Relaxed structures: Pnnm In4Se3(010) on P-4m2 AlGaAs2(001) [zincblende (100)]

2 cells of In4Se3(010) on 6 of AlGaAs2(001), with [001] along [010]; the film is strained by −2.2% and −3.1% in the plane and +3.2% along its normal. The learned potential PET-MAD placed the film on the substrate, for up to three pairs of terminations. DFT then relaxed up to 6 Å on each side of the interface, with the rest of the substrate held and the rest of the film rigid, and the same atoms of each slab alone.

The strained slab of Pnnm In4Se3(010) alone (48 In and 36 Se atoms), relaxed in r2SCAN+rVV10:
84
Lattice="0 7.9918 0 -11.9877 -3.9959 0 0 0 40.32" pbc="T T F"
Se -3.593 2.01 7.125
Se -3.592 6.006 7.125
In -0.742 2.014 7.46
In -0.741 6.008 7.46
In -3.795 0.012 8.792
In -3.796 4.008 8.792
Se -1.196 0.016 9.75
Se -1.196 4.012 9.751
In -5.098 0.005 11.232
In -5.098 4.001 11.233
In -1.235 2.014 11.607
In -1.234 6.01 11.607
Se -9.69 0.022 11.728
Se -9.69 4.018 11.728
Se -3.717 2.004 12.488
Se -3.716 6 12.488
In -7.354 0.018 12.859
In -7.354 4.014 12.859
In -10.887 -1.976 13.091
In -10.886 2.019 13.091
Se -7.159 -1.982 14.633
Se -7.159 2.014 14.633
In -4.131 -0.063 14.959
In -4.131 3.933 14.959
Se -1.236 0.025 15.051
Se -1.236 4.021 15.051
In -9.688 -1.96 15.579
In -9.688 2.036 15.579
In -1.126 2.023 16.768
In -1.126 6.019 16.768
Se -9.592 0.038 17.296
Se -9.592 4.034 17.296
In -6.692 0.132 17.391
In -6.692 4.128 17.391
Se -3.656 2.049 17.722
Se -3.656 6.045 17.722
In -11.679 -2.009 19.134
In -11.679 1.987 19.134
In -3.489 0.05 19.505
In -3.489 4.046 19.505
Se -7.061 -1.982 19.828
Se -7.061 2.014 19.828
Se -1.062 0.01 20.493
Se -1.062 4.006 20.493
In -9.487 -1.955 20.817
In -9.487 2.041 20.817
In -5.686 0.012 21.183
In -5.686 4.008 21.183
Se -9.647 0.041 22.599
Se -9.647 4.037 22.599
In -0.694 2.123 22.93
In -0.694 6.119 22.93
Se -3.585 2.032 23.019
Se -3.585 6.028 23.019
In -7.117 0.022 23.552
In -7.117 4.018 23.552
In -3.69 0.033 24.736
In -3.69 4.029 24.736
Se -7.226 -1.978 25.268
Se -7.226 2.018 25.268
In -10.128 -2.054 25.355
In -10.128 1.942 25.355
Se -1.161 0.013 25.69
Se -1.161 4.009 25.69
In -4.922 0.013 27.204
In -4.922 4.009 27.204
In -1.371 2.013 27.471
In -1.371 6.009 27.471
Se -9.737 0.003 27.808
Se -9.737 3.999 27.808
Se -3.728 2.013 28.561
Se -3.728 6.008 28.561
In -7.25 0.016 28.697
In -7.25 4.012 28.697
In -11.095 -1.994 29.081
In -11.095 2.002 29.081
Se -7.211 -1.985 30.543
Se -7.211 2.011 30.543
In -9.797 -1.991 31.53
In -9.797 2.005 31.53
In -6.684 0.015 32.882
In -6.684 4.011 32.882
Se -9.556 0.006 33.199
Se -9.556 4.002 33.199
